Relaxed structures from a DFT study of interstitial Al at the 90° Shockley partial in Si (Fd-3m)

They can include metastable forms and reference structures, such as a clean host or a free molecule. Learned potentials proposed many of the starting structures, and made any amorphous part.

The defect in the dipole's cell (AlSi576, charge -1), relaxed in r2SCAN:
577
Lattice="18.8602 -18.9094 0.0129 21.0645 18.9094 -0.0214 0 0 15.3992" pbc="T T T"
Si 19.641 -16.151 0.015
Si 21.828 -15.347 0.018
Si 21.738 -12.99 0.013
Si 17.278 -12.217 0.011
Si 23.922 -12.158 0.013
Si 10.545 -9.883 0.006
Si 17.254 -9.851 0.009
Si 23.901 -9.817 0.01
Si 19.481 -9.062 0.011
Si 19.515 -6.702 0.013
Si 26.133 -6.691 0.005
Si 8.261 -5.884 0.006
Si 15.067 -5.905 0.004
Si 21.741 -5.909 0.012
Si 28.348 -5.927 0.03
Si 21.846 -3.552 0.015
Si 15.166 -3.538 0.006
Si 3.685 -2.756 0.017
Si 17.439 -2.764 0.008
Si 24.076 -2.756 0.011
Si 17.73 -0.414 0.017
Si 24.327 -0.404 0.006
Si 1.103 0.398 0.031
Si 19.965 0.392 0.004
Si 33.978 2.65 -0.009
Si 20.252 2.742 0.01
Si 26.955 2.725 -0.001
Si 7.338 2.792 0.001
Si 13.74 2.892 0.018
Si 29.269 3.435 0.043
Si 22.5 3.54 0.009
Si 36.191 3.521 -0.012
Si 15.95 3.6 0.009
Si 29.34 5.826 0.006
Si 16.015 5.934 0.009
Si 22.615 5.9 0.004
Si 18.226 6.704 0.004
Si 24.859 6.681 0.005
Si 18.251 9.049 0.003
Si 24.891 9.047 0.001
Si 11.644 9.068 -0.01
Si 13.854 9.819 0.023
Si 20.458 9.845 -0.003
Si 27.126 9.835 0.007
Si 20.427 12.2 -0.007
Si 27.103 12.209 -0.003
Si 16.036 12.921 -0.011
Si 22.635 12.994 -0.008
Si 22.543 15.352 -0.011
Si 18.127 16.124 -0.011
Si 28.408 -3.583 0.056
Si 3.362 -0.396 0.081
Si 7.631 0.429 0.07
Si 13.837 12.149 0.053
Si 30.622 -2.861 0.155
Si 13.345 0.61 0.266
Si 31.153 -0.647 0.799
Si 11.132 0.617 1.256
Si 33.372 -0.64 1.693
Si 11.721 -3.429 1.804
Si 10.574 2.868 1.761
Si 16.312 -16.156 1.928
Si 18.514 -15.351 1.936
Si 18.417 -12.994 1.933
Si 25.023 -12.957 1.923
Si 13.886 -12.271 1.929
Si 20.625 -12.201 1.935
Si 13.887 -9.876 1.924
Si 20.595 -9.846 1.933
Si 27.187 -9.816 1.909
Si 16.127 -9.073 1.936
Si 29.406 -9.095 1.929
Si 9.431 -9.05 1.933
Si 22.803 -9.044 1.936
Si 29.405 -6.777 1.939
Si 16.163 -6.696 1.941
Si 22.833 -6.694 1.936
Si 9.437 -6.644 1.924
Si 18.41 -5.916 1.94
Si 25.048 -5.91 1.931
Si 11.687 -5.83 1.865
Si 18.513 -3.552 1.945
Si 25.134 -3.558 1.936
Si 4.838 -3.532 1.945
Si 33.772 -2.929 1.931
Si 20.762 -2.759 1.939
Si 14.056 -2.706 1.91
Si 20.996 -0.404 1.946
Si 27.564 -0.427 1.924
Si 23.242 0.399 1.922
Si 37.738 0.399 1.913
Si 16.963 2.747 1.938
Si 23.591 2.745 1.937
Si 4.076 2.761 1.933
Si 32.715 3.358 1.913
Si 19.188 3.54 1.938
Si 25.877 3.514 1.947
Si 6.226 3.61 1.905
Si 12.708 3.73 1.922
Si 32.71 5.779 1.907
Si 19.297 5.895 1.93
Si 25.973 5.883 1.932
Si 12.733 6.037 1.931
Si 28.239 6.636 1.947
Si 14.95 6.732 1.934
Si 21.521 6.694 1.929
Si 8.341 6.771 1.863
Si 28.262 9.033 1.93
Si 14.957 9.058 1.943
Si 21.557 9.054 1.926
Si 17.158 9.836 1.93
Si 23.781 9.847 1.924
Si 17.128 12.176 1.928
Si 23.758 12.211 1.921
Si 19.318 12.981 1.921
Si 25.981 13.012 1.922
Si 19.227 15.331 1.914
Si 21.408 16.141 1.914
Si 21.104 18.501 1.925
Si 31.604 -6.028 2.019
Si 27.349 -2.784 1.968
Si 7.062 -2.705 1.954
Si 14.525 -0.377 2.012
Si 4.488 0.416 2.001
Si 16.742 0.394 1.966
Si 30.357 2.633 2.01
Si 31.593 -3.707 2.08
Si 6.799 -0.338 2.107
Si 29.761 0.335 2.341
Si 11.232 -0.344 3.462
Si 34.304 0.326 3.669
Si 9.466 3.686 3.696
Si 26.088 -9.068 3.842
Si 12.774 -9.04 3.841
Si 12.792 -6.639 3.822
Si 10.661 -2.652 3.752
Si 36.602 -0.422 3.781
Si 1.113 0.405 3.848
Si 26.5 0.367 3.83
Si 33.983 2.688 3.812
Si 13.68 2.781 3.829
Si 36.205 3.523 3.826
Si 9.448 6.01 3.765
Si 31.604 6.624 3.842
Si 24.907 9.066 3.848
Si 27.148 9.864 3.847
Si 20.42 12.189 3.846
Si 27.147 12.255 3.841
Si 22.625 12.986 3.843
Si 22.528 15.342 3.838
Si 18.121 16.137 3.835
Si 19.642 -16.148 3.863
Si 21.828 -15.343 3.867
Si 15.06 -13.02 3.851
Si 21.732 -12.993 3.861
Si 17.284 -12.22 3.857
Si 23.924 -12.194 3.858
Si 10.545 -9.88 3.854
Si 17.26 -9.855 3.857
Si 23.889 -9.851 3.857
Si 19.485 -9.065 3.858
Si 19.52 -6.705 3.859
Si 26.093 -6.74 3.855
Si 28.308 -6.037 3.858
Si 15.053 -5.877 3.864
Si 21.744 -5.908 3.86
Si 8.325 -5.807 3.858
Si 28.329 -3.728 3.871
Si 21.846 -3.553 3.86
Si 34.834 -3.631 3.882
Si 15.125 -3.499 3.872
Si 8.314 -3.391 3.851
Si 3.661 -2.762 3.86
Si 24.071 -2.76 3.86
Si 17.417 -2.75 3.873
Si 3.343 -0.402 3.87
Si 17.702 -0.399 3.937
Si 24.278 -0.404 3.85
Si 13.426 0.423 3.903
Si 19.963 0.393 3.9
Si 20.258 2.744 3.866
Si 26.971 2.701 3.888
Si 7.294 2.894 3.857
Si 15.898 3.544 3.858
Si 22.506 3.543 3.862
Si 29.346 5.826 3.899
Si 15.994 5.894 3.856
Si 22.621 5.906 3.854
Si 18.208 6.68 3.854
Si 24.866 6.693 3.853
Si 11.641 6.773 3.854
Si 18.241 9.029 3.851
Si 11.639 9.092 3.861
Si 13.861 9.804 3.876
Si 20.448 9.834 3.85
Si 13.851 12.124 3.906
Si 16.031 12.94 3.862
Si 30.468 -2.873 4.005
Si 29.31 3.429 3.96
Si 7.71 0.605 4.122
Si 29.876 -0.627 4.518
Si 9.91 0.609 5.125
Si 27.688 -0.611 5.577
Si 10.443 2.853 5.629
Si 11.71 -3.439 5.738
Si 33.443 -0.433 5.684
Si 37.705 0.389 5.711
Si 8.355 6.751 5.716
Si 21.112 18.509 5.745
Si 16.296 -16.162 5.78
Si 18.503 -15.361 5.788
Si 18.41 -13.002 5.786
Si 25.021 -12.943 5.797
Si 13.938 -12.213 5.776
Si 20.619 -12.211 5.787
Si 20.586 -9.855 5.787
Si 13.914 -9.837 5.766
Si 27.194 -9.826 5.763
Si 9.429 -9.051 5.782
Si 16.149 -9.053 5.78
Si 22.794 -9.061 5.782
Si 29.4 -9.062 5.796
Si 16.181 -6.686 5.779
Si 22.817 -6.715 5.787
Si 29.399 -6.74 5.805
Si 9.435 -6.65 5.78
Si 31.608 -6.008 5.83
Si 18.426 -5.91 5.784
Si 25.027 -5.943 5.782
Si 11.682 -5.837 5.761
Si 18.532 -3.552 5.785
Si 25.088 -3.607 5.79
Si 4.823 -3.545 5.774
Si 27.297 -2.897 5.781
Si 20.782 -2.755 5.79
Si 33.708 -2.8 5.771
Si 7.033 -2.708 5.767
Si 14.016 -2.7 5.821
Si 21.057 -0.405 5.806
Si 4.33 0.41 5.818
Si 23.296 0.4 5.8
Si 16.945 2.744 5.789
Si 4.077 2.773 5.781
Si 23.593 2.751 5.79
Si 19.178 3.534 5.785
Si 25.868 3.526 5.795
Si 32.857 3.498 5.772
Si 6.233 3.632 5.8
Si 12.655 3.585 5.757
Si 12.7 5.93 5.766
Si 19.291 5.892 5.78
Si 25.968 5.894 5.782
Si 32.782 5.873 5.764
Si 14.918 6.679 5.781
Si 21.517 6.689 5.778
Si 28.224 6.67 5.795
Si 14.945 9.013 5.79
Si 21.555 9.048 5.774
Si 28.255 9.055 5.777
Si 17.149 9.807 5.776
Si 23.778 9.84 5.772
Si 17.13 12.148 5.772
Si 23.753 12.203 5.765
Si 19.313 12.983 5.768
Si 25.972 13.003 5.761
Si 19.228 15.34 5.762
Si 21.413 16.146 5.764
Si 31.58 -3.685 5.877
Si 6.535 -0.373 5.88
Si 16.572 0.402 5.857
Si 30.628 2.681 5.859
Si 14.253 -0.338 5.952
Si 31.252 0.372 6.073
Si 9.816 -0.373 7.309
Si 10.411 -2.681 7.595
Si 26.78 0.332 7.605
Si 34.494 0.347 7.612
Si 9.461 3.678 7.588
Si 9.439 6.001 7.644
Si 19.638 -16.15 7.716
Si 21.826 -15.347 7.718
Si 15.068 -13.005 7.709
Si 21.737 -12.99 7.713
Si 17.289 -12.208 7.713
Si 23.921 -12.159 7.713
Si 10.55 -9.868 7.709
Si 17.261 -9.842 7.711
Si 23.899 -9.818 7.711
Si 12.786 -9.056 7.694
Si 19.487 -9.056 7.713
Si 26.107 -9.034 7.689
Si 12.815 -6.671 7.673
Si 19.522 -6.695 7.715
Si 26.131 -6.694 7.707
Si 8.262 -5.882 7.704
Si 15.071 -5.9 7.706
Si 21.75 -5.903 7.715
Si 28.344 -5.926 7.729
Si 28.392 -3.581 7.736
Si 34.816 -3.63 7.676
Si 8.189 -3.509 7.696
Si 15.168 -3.534 7.707
Si 21.856 -3.545 7.719
Si 3.687 -2.755 7.715
Si 17.442 -2.762 7.711
Si 24.091 -2.753 7.717
Si 17.731 -0.412 7.719
Si 24.452 -0.41 7.668
Si 36.717 -0.415 7.663
Si 1.103 0.399 7.722
Si 19.968 0.392 7.706
Si 20.253 2.742 7.711
Si 27.021 2.697 7.682
Si 34.008 2.69 7.702
Si 7.337 2.792 7.701
Si 13.738 2.893 7.719
Si 29.333 3.441 7.726
Si 22.501 3.541 7.712
Si 36.217 3.538 7.697
Si 15.947 3.6 7.712
Si 29.358 5.837 7.701
Si 16.014 5.934 7.711
Si 22.613 5.901 7.705
Si 31.61 6.64 7.689
Si 11.642 6.746 7.686
Si 18.225 6.703 7.705
Si 24.856 6.683 7.705
Si 18.252 9.047 7.703
Si 11.64 9.069 7.696
Si 24.891 9.05 7.699
Si 13.858 9.799 7.71
Si 20.457 9.847 7.698
Si 27.121 9.85 7.695
Si 13.845 12.123 7.725
Si 20.428 12.202 7.693
Si 27.101 12.219 7.689
Si 16.028 12.94 7.682
Si 22.635 12.996 7.692
Si 22.545 15.354 7.688
Si 18.114 16.131 7.681
Si 30.609 -2.85 7.832
Si 3.363 -0.395 7.776
Si 7.632 0.429 7.77
Si 13.341 0.611 7.967
Si 31.12 -0.573 8.229
Si 11.13 0.618 8.958
Si 33.284 -0.604 9.389
Si 11.721 -3.426 9.505
Si 10.573 2.869 9.462
Si 16.316 -16.154 9.638
Si 18.517 -15.348 9.642
Si 18.42 -12.992 9.637
Si 25.023 -12.957 9.624
Si 13.899 -12.255 9.633
Si 20.627 -12.199 9.637
Si 13.896 -9.864 9.627
Si 20.598 -9.843 9.635
Si 27.185 -9.815 9.612
Si 16.134 -9.065 9.638
Si 29.398 -9.083 9.634
Si 9.432 -9.04 9.635
Si 22.807 -9.04 9.638
Si 29.398 -6.761 9.646
Si 16.169 -6.689 9.642
Si 22.84 -6.691 9.639
Si 9.438 -6.637 9.625
Si 18.416 -5.911 9.641
Si 25.056 -5.903 9.635
Si 11.689 -5.825 9.567
Si 25.15 -3.554 9.643
Si 4.838 -3.531 9.645
Si 18.521 -3.548 9.646
Si 33.749 -2.895 9.614
Si 20.773 -2.756 9.641
Si 14.057 -2.704 9.61
Si 21.038 -0.403 9.624
Si 23.305 0.389 9.581
Si 37.741 0.4 9.594
Si 16.962 2.75 9.639
Si 23.612 2.738 9.623
Si 4.074 2.762 9.633
Si 32.737 3.395 9.62
Si 19.188 3.541 9.637
Si 25.9 3.498 9.624
Si 6.225 3.61 9.605
Si 12.707 3.73 9.623
Si 32.728 5.806 9.613
Si 19.296 5.895 9.63
Si 25.984 5.877 9.616
Si 12.732 6.038 9.632
Si 14.949 6.735 9.636
Si 21.52 6.695 9.629
Si 28.233 6.679 9.616
Si 8.339 6.772 9.565
Si 14.956 9.061 9.643
Si 21.557 9.055 9.625
Si 28.256 9.06 9.612
Si 17.157 9.838 9.624
Si 23.781 9.848 9.623
Si 17.126 12.178 9.615
Si 23.758 12.213 9.62
Si 19.316 12.985 9.617
Si 25.981 13.013 9.621
Si 19.221 15.336 9.606
Si 21.406 16.142 9.609
Si 21.104 18.503 9.612
Si 31.614 -6.07 9.678
Si 31.609 -3.77 9.721
Si 27.364 -2.769 9.663
Si 7.062 -2.705 9.654
Si 14.524 -0.376 9.711
Si 27.638 -0.424 9.657
Si 4.486 0.416 9.699
Si 16.74 0.396 9.665
Si 30.395 2.689 9.708
Si 6.797 -0.338 9.806
Si 29.85 0.376 9.949
Si 11.231 -0.343 11.164
Si 34.338 0.317 11.336
Si 9.465 3.687 11.397
Si 12.78 -9.028 11.543
Si 26.101 -9.044 11.544
Si 12.797 -6.631 11.523
Si 10.66 -2.651 11.453
Si 24.281 -0.417 11.535
Si 36.63 -0.411 11.474
Si 1.109 0.404 11.544
Si 26.493 0.376 11.537
Si 33.966 2.671 11.52
Si 13.681 2.781 11.529
Si 22.515 3.538 11.548
Si 36.191 3.512 11.538
Si 22.627 5.902 11.548
Si 9.449 6.012 11.466
Si 24.873 6.688 11.541
Si 31.612 6.65 11.538
Si 18.24 9.032 11.547
Si 24.909 9.063 11.541
Si 20.447 9.835 11.549
Si 27.148 9.866 11.545
Si 20.418 12.191 11.543
Si 27.147 12.256 11.541
Si 16.033 12.94 11.547
Si 22.624 12.986 11.542
Si 22.525 15.342 11.536
Si 18.123 16.144 11.528
Si 19.645 -16.146 11.566
Si 21.831 -15.339 11.569
Si 15.057 -13.028 11.555
Si 21.736 -12.987 11.562
Si 17.28 -12.223 11.56
Si 23.929 -12.184 11.559
Si 10.556 -9.864 11.557
Si 17.259 -9.858 11.558
Si 23.9 -9.837 11.559
Si 19.484 -9.067 11.56
Si 19.521 -6.708 11.56
Si 26.122 -6.708 11.56
Si 28.333 -5.96 11.57
Si 15.056 -5.872 11.564
Si 21.744 -5.911 11.562
Si 8.325 -5.805 11.559
Si 21.853 -3.559 11.563
Si 28.382 -3.629 11.579
Si 34.837 -3.633 11.55
Si 15.129 -3.496 11.571
Si 8.313 -3.39 11.552
Si 30.582 -2.907 11.641
Si 3.66 -2.764 11.56
Si 24.077 -2.765 11.564
Si 17.42 -2.748 11.571
Si 31.151 -0.655 11.625
Si 3.34 -0.404 11.568
Si 17.714 -0.398 11.626
Si 13.427 0.423 11.603
Si 19.981 0.392 11.578
Si 20.266 2.743 11.558
Si 26.979 2.707 11.579
Si 7.293 2.894 11.557
Si 15.898 3.549 11.559
Si 29.26 3.547 11.596
Si 15.992 5.9 11.559
Si 29.349 5.916 11.551
Si 18.208 6.682 11.553
Si 11.641 6.777 11.553
Si 11.639 9.097 11.56
Si 13.86 9.815 11.577
Si 13.847 12.137 11.601
Si 7.707 0.605 11.822
Si 29.347 0.589 12.554
Si 9.908 0.609 12.825
Si 33.53 -0.506 13.348
Si 10.443 2.853 13.328
Si 11.711 -3.438 13.438
Si 37.722 0.387 13.414
Si 8.356 6.755 13.415
Si 21.122 18.51 13.449
Si 16.296 -16.168 13.482
Si 18.502 -15.362 13.49
Si 18.411 -13.003 13.487
Si 25.023 -12.94 13.496
Si 13.911 -12.241 13.475
Si 20.62 -12.208 13.488
Si 13.903 -9.856 13.464
Si 20.59 -9.852 13.486
Si 27.197 -9.821 13.462
Si 16.139 -9.064 13.479
Si 22.798 -9.053 13.482
Si 29.401 -9.053 13.493
Si 9.429 -9.05 13.482
Si 16.176 -6.694 13.478
Si 22.827 -6.705 13.487
Si 29.405 -6.728 13.504
Si 9.436 -6.649 13.482
Si 31.613 -6 13.543
Si 18.42 -5.916 13.482
Si 25.039 -5.919 13.482
Si 11.682 -5.835 13.46
Si 18.529 -3.557 13.483
Si 25.128 -3.579 13.492
Si 4.822 -3.55 13.476
Si 20.777 -2.759 13.485
Si 27.347 -2.839 13.51
Si 33.759 -2.849 13.471
Si 7.031 -2.709 13.468
Si 14.017 -2.699 13.519
Si 27.515 -0.515 13.464
Si 21.046 -0.408 13.494
Si 4.324 0.409 13.519
Si 16.581 0.402 13.549
Si 23.275 0.4 13.478
Si 16.95 2.744 13.486
Si 23.589 2.748 13.482
Si 30.43 2.719 13.492
Si 4.079 2.774 13.481
Si 32.767 3.413 13.462
Si 19.184 3.534 13.479
Si 25.856 3.537 13.477
Si 6.234 3.633 13.5
Si 12.656 3.584 13.456
Si 32.75 5.822 13.456
Si 12.702 5.93 13.463
Si 19.295 5.893 13.477
Si 25.971 5.901 13.474
Si 14.916 6.69 13.484
Si 21.522 6.685 13.473
Si 28.226 6.678 13.485
Si 14.94 9.029 13.496
Si 21.556 9.046 13.471
Si 28.254 9.057 13.48
Si 17.149 9.809 13.473
Si 23.781 9.835 13.469
Si 17.128 12.149 13.465
Si 23.753 12.2 13.464
Si 19.312 12.982 13.466
Si 25.973 12.996 13.465
Si 19.225 15.339 13.457
Si 21.412 16.145 13.463
Si 31.61 -3.678 13.582
Si 6.531 -0.374 13.58
Si 14.26 -0.337 13.649
Al 31.365 0.385 14.012
Si 9.815 -0.373 15.008
Si 10.41 -2.682 15.295
Si 34.529 0.321 15.302
Si 9.462 3.678 15.287
Si 9.44 6.002 15.341
Si 15.054 -13.02 15.404
Si 12.779 -9.066 15.39
Si 26.107 -9.031 15.387
Si 12.812 -6.678 15.371
Si 34.84 -3.659 15.388
Si 8.188 -3.511 15.395
Si 36.749 -0.422 15.372
Si 26.568 0.388 15.386
Si 31.596 6.618 15.382
Si 11.644 6.744 15.382
